Relaxed crystal structures

NiSi2Se5F (Cmmm), relaxed in r2SCAN+rVV10:
{"group": "Cmmm", "cell": {"a": 11.834, "b": 21.544, "c": 3.447}, "sites": [["Ni", "4i", 0, 0.079, 0], ["Si", "4h", 0.2288, 0, 0.5], ["Si", "4j", 0, 0.2794, 0.5], ["Se", "4g", 0.3536, 0, 0], ["Se", "8p", 0.1264, 0.2452, 0], ["Se", "8q", 0.1299, 0.0908, 0.5], ["F", "4j", 0, 0.3531, 0.5]]}

NiSi2Se5F (P-1), relaxed in r2SCAN+rVV10:
{"group": "P-1", "cell": {"a": 5.99, "b": 6.138, "c": 13.277, "alpha": 89.11, "beta": 77.04, "gamma": 60.9}, "sites": [["Ni", "2i", 0.3316, 0.3343, 0.0015], ["Se", "2i", 0.2931, 0.0273, 0.1145], ["Se", "2i", 0.5554, 0.4006, 0.1167], ["Se", "2i", 0.9192, 0.6631, 0.1175], ["Si", "2i", 0.8954, 0.0407, 0.1535], ["F", "2i", 0.8129, 0.0785, 0.2777], ["Si", "2i", 0.2506, 0.5001, 0.5], ["Se", "2i", 0.1061, 0.4197, 0.3669], ["Se", "2i", 0.6284, 0.202, 0.5403]]}

NiSi2Se5F (P1), relaxed in r2SCAN+rVV10:
{"group": "P1", "cell": {"a": 5.922, "b": 6.213, "c": 53.033, "alpha": 88.89, "beta": 91.92, "gamma": 61.46}, "sites": [["Ni", "1a", 0.3333, 0.3333, 0], ["Ni", "1a", 0.6615, 0.6766, 0.0001], ["Ni", "1a", 0.0181, -0.016, 0.0508], ["Ni", "1a", 0.3522, 0.3176, 0.0515], ["Ni", "1a", 0.6852, 0.6509, 0.0514], ["Ni", "1a", -0.0227, 0.0242, 0.95], ["Ni", "1a", 0.3089, 0.3587, 0.948], ["Ni", "1a", 0.6428, 0.6917, 0.9487], ["Se", "1a", 0.3449, -0.0056, 0.0265], ["Se", "1a", 0.6768, 0.3283, 0.0261], ["Se", "1a", 0.0118, 0.6597, 0.0261], ["Se", "1a", 0.6927, -0.0257, 0.0743], ["Se", "1a", 0.0233, 0.306, 0.075], ["Se", "1a", 0.3546, 0.6443, 0.0749], ["Se", "1a", 0.6484, 0.0154, 0.9736], ["Se", "1a", -0.0162, 0.3498, 0.9741], ["Se", "1a", 0.3176, 0.6802, 0.974], ["Se", "1a", 0.2981, 0.03, 0.9256], ["Se", "1a", 0.6489, 0.3619, 0.9253], ["Se", "1a", -0.0334, 0.7105, 0.9253], ["Si", "1a", 0.1929, 0.3753, 0.1418], ["F", "1a", 0.2664, 0.4211, 0.1691], ["F", "1a", 0.097, 0.1806, 0.1437], ["F", "1a", 0.429, 0.2786, 0.1249], ["F", "1a", -0.0336, 0.6207, 0.1304], ["Si", "1a", 0.517, 0.739, 0.1685], ["F", "1a", 0.4311, 0.6876, 0.1421], ["F", "1a", 0.6124, 0.9321, 0.1646], ["F", "1a", 0.2897, 0.8443, 0.1866], ["F", "1a", 0.7452, 0.4962, 0.18], ["Si", "1a", 0.0774, 0.9238, 0.2543], ["Si", "1a", 0.5784, 0.9252, 0.2543], ["Se", "1a", -0.1405, 0.8818, 0.2872], ["Se", "1a", -0.2065, -0.0275, 0.2217], ["Se", "1a", 0.1724, 0.2364, 0.2596], ["Se", "1a", 0.4827, 0.6134, 0.2484], ["Si", "1a", 0.8112, 0.5195, 0.3523], ["Si", "1a", 0.3119, 0.5194, 0.3524], ["Se", "1a", 0.598, 0.4665, 0.385], ["Se", "1a", 0.5254, 0.5721, 0.3197], ["Se", "1a", -0.0897, 0.8262, 0.3602], ["Se", "1a", 0.2127, 0.213, 0.3444], ["Si", "1a", 0.5498, 0.1029, 0.4496], ["Si", "1a", 0.0505, 0.1028, 0.4496], ["Se", "1a", 0.3364, 0.0502, 0.4823], ["Se", "1a", 0.2639, 0.1556, 0.4169], ["Se", "1a", 0.6489, 0.4094, 0.4575], ["Se", "1a", -0.0485, 0.7962, 0.4417], ["Si", "1a", 0.2883, 0.6866, 0.5469], ["Si", "1a", 0.789, 0.6865, 0.5469], ["Se", "1a", 0.0749, 0.634, 0.5795], ["Se", "1a", 0.0024, 0.7392, 0.5142], ["Se", "1a", 0.3874, 0.9933, 0.5548], ["Se", "1a", 0.69, 0.3799, 0.539], ["Si", "1a", 0.0268, 0.2705, 0.6441], ["Si", "1a", 0.5274, 0.2704, 0.6441], ["Se", "1a", 0.8133, 0.2179, 0.6768], ["Se", "1a", 0.7409, 0.3231, 0.6115], ["Se", "1a", 0.1258, 0.5772, 0.652], ["Se", "1a", 0.4284, 0.9638, 0.6363], ["Si", "1a", 0.7658, 0.8535, 0.7414], ["Si", "1a", 0.2664, 0.8534, 0.7414], ["Se", "1a", 0.5527, 0.8002, 0.774], ["Se", "1a", 0.4794, 0.907, 0.7087], ["Se", "1a", 0.865, 0.1598, 0.7494], ["Se", "1a", 0.1672, 0.5471, 0.7334], ["Si", "1a", 0.5029, 0.4397, 0.8385], ["Si", "1a", 0.0033, 0.4396, 0.8385], ["Se", "1a", 0.289, 0.3876, 0.871], ["Se", "1a", 0.2185, 0.4893, 0.8057], ["Se", "1a", 0.6013, 0.7473, 0.8462], ["Se", "1a", 0.9068, 0.1291, 0.8322]]}

Ni2Se3 (Pmmn), relaxed in r2SCAN+rVV10:
{"group": "Pmmn", "origin": 2, "cell": {"a": 5.381, "b": 5.841, "c": 6.566}, "sites": [["Ni", "4c", 0, 0, 0], ["Se", "2a", 0.25, 0.25, 0.1914], ["Se", "4e", 0.25, 0.0446, 0.72]]}

NiSi2Se5F (Pc), relaxed in r2SCAN+rVV10:
{"group": "Pc", "cell": {"a": 47.492, "b": 6.062, "c": 5.877, "beta": 86.46}, "sites": [["Ni", "2a", 0.0856, 0.8197, 0.99], ["Ni", "2a", 0.03, 0.2535, 0.0337], ["Ni", "2a", 0.9679, 0.7535, 0.0647], ["Ni", "2a", 0.9122, 0.3197, 1.0766], ["Se", "2a", 0.0802, 0.1804, 0.1033], ["Se", "2a", 0.0456, 0.3571, 0.6431], ["Se", "2a", 0.0152, 0.1339, 0.4256], ["Se", "2a", 0.9826, 0.3661, 0.9418], ["Se", "2a", 0.9522, 0.1429, 0.1897], ["Se", "2a", 0.9177, 0.3196, 0.6845], ["Si", "2a", 0.1572, 0.4962, 0.3214], ["Se", "2a", 0.1332, 0.7242, 0.0839], ["Se", "2a", 0.1822, 0.2878, 0.0558], ["Si", "2a", 0.2569, 0, 0.7691], ["Se", "2a", 0.2319, 0.2124, 0.5316], ["Se", "2a", 0.2818, 0.7871, 0.5067], ["Si", "2a", 0.3567, 0.5, 0.2192], ["Se", "2a", 0.3318, 0.7128, -0.0183], ["Se", "2a", 0.3817, 0.2872, -0.0432], ["Si", "2a", 0.4567, 0.0009, 0.6699], ["Se", "2a", 0.4317, 0.2126, 0.4317], ["Se", "2a", 0.4816, 0.7881, 0.4079], ["Si", "2a", 0.8406, -0.0038, 0.4796], ["Se", "2a", 0.8646, 0.2242, 0.2181], ["Se", "2a", 0.8157, 0.7878, 0.2389], ["Si", "2a", 0.7409, 0.5, 1.0269], ["Se", "2a", 0.766, 0.7124, 0.7644], ["Se", "2a", 0.716, 0.2871, 0.7893], ["Si", "2a", 0.641, -0.0009, 0.0775], ["Se", "2a", 0.666, 0.2127, 0.3142], ["Se", "2a", 0.616, 0.7882, 0.3404], ["Si", "2a", 0.5488, 0.7719, 0.0161], ["F", "2a", 0.5488, 0.6394, 0.2437], ["F", "2a", 0.5213, 0.7156, 0.8964], ["F", "2a", 0.5488, 1.0236, 0.0749], ["F", "2a", 0.5764, 0.7158, -0.1312]]}

NiSi2Se5F (P-1), relaxed in r2SCAN+rVV10:
{"group": "P-1", "cell": {"a": 4.898, "b": 6.672, "c": 16.479, "alpha": 64.21, "beta": 82.3, "gamma": 67.19}, "sites": [["Ni", "1a", 0, 0, 0], ["Ni", "1d", 0.5, 0, 0], ["Se", "2i", 0.1072, 0.1915, 0.0752], ["Se", "2i", 0.8385, 0.7352, 0.1274], ["Si", "2i", 0.934, 0.9391, 0.1937], ["Se", "2i", 0.5506, 0.176, 0.2469], ["Se", "2i", 0.2194, 0.6723, 0.3225], ["Si", "2i", 0.839, 0.9121, 0.3738], ["Se", "2i", -0.0691, 0.1457, 0.4241], ["F", "2i", 0.6953, 0.7431, 0.452]]}

NiSi2Se5F (C2/m), relaxed in r2SCAN+rVV10:
{"group": "C2/m", "cell": {"a": 16.021, "b": 3.536, "c": 29.234, "beta": 94}, "sites": [["Ni", "4i", 0.0697, 0, 0.0729], ["Ni", "4i", 0.3261, 0, 0.0376], ["Si", "4i", 0.1783, 0, 0.5646], ["Si", "4i", 0.2546, 0, 0.8533], ["Si", "4i", 0.4298, 0, 0.6426], ["Si", "4i", 0.4829, 0, 0.7395], ["Se", "4i", 0.0105, 0, 0.7883], ["Se", "4i", 0.0979, 0, 0.4066], ["Se", "4i", 0.1562, 0, 0.906], ["Se", "4i", 0.1748, 0, 0.0187], ["Se", "4i", 0.2695, 0, 0.1961], ["Se", "4i", 0.3515, 0, 0.7044], ["Se", "4i", 0.3941, 0, 0.8756], ["Se", "4i", 0.4063, 0, 0.4528], ["Se", "4i", 0.4388, 0, 0.3226], ["Se", "4i", 0.4871, 0, 0.0406], ["F", "4i", 0.2116, 0, 0.6168], ["F", "4i", 0.2589, 0, 0.5366]]}
